Relaxed crystal structures

Ta4FeSi (P4/mcc), relaxed in r2SCAN:
{"group": "P4/mcc", "cell": {"a": 6.223, "c": 4.95}, "sites": [["Ta", "8m", 0.154, 0.333, 0], ["Fe", "2a", 0, 0, 0.25], ["Si", "2c", 0.5, 0.5, 0.25]]}

Ta4WMn (P4/mmm), relaxed in r2SCAN:
{"group": "P4/mmm", "cell": {"a": 3.166, "c": 9.799}, "sites": [["Ta", "2g", 0, 0, 0.3485], ["Ta", "2h", 0.5, 0.5, 0.1645], ["W", "1a", 0, 0, 0], ["Mn", "1d", 0.5, 0.5, 0.5]]}

Ta2CoB2 (P4/mbm), relaxed in r2SCAN:
{"group": "P4/mbm", "cell": {"a": 5.815, "c": 3.302}, "sites": [["Ta", "4h", 0.1813, 0.6813, 0.5], ["Co", "2a", 0, 0, 0], ["B", "4g", 0.3908, 0.8908, 0]]}
